Relaxed surfaces of Ta2Sn2C (P-3m1)

Miller indices refer to the conventional cell with roughly a = 3.3 Å, c = 9.6 Å. A slab's termination, or an adsorbate's site, needn't be the most stable one. Unless it was free, the lattice is the bulk crystal's, which may come from another functional.

A (0001) slab (1 C, 2 Sn and 2 Ta atoms), relaxed in r2SCAN:
5
Lattice="3.1666 0 0 -1.5833 2.7423 0 0 0 22.2976" pbc="T T F"
Sn 0 1.828 7.433
Ta 1.583 0.914 9.949
C 0 0 11.149
Ta 0 1.828 12.349
Sn 1.583 0.914 14.864
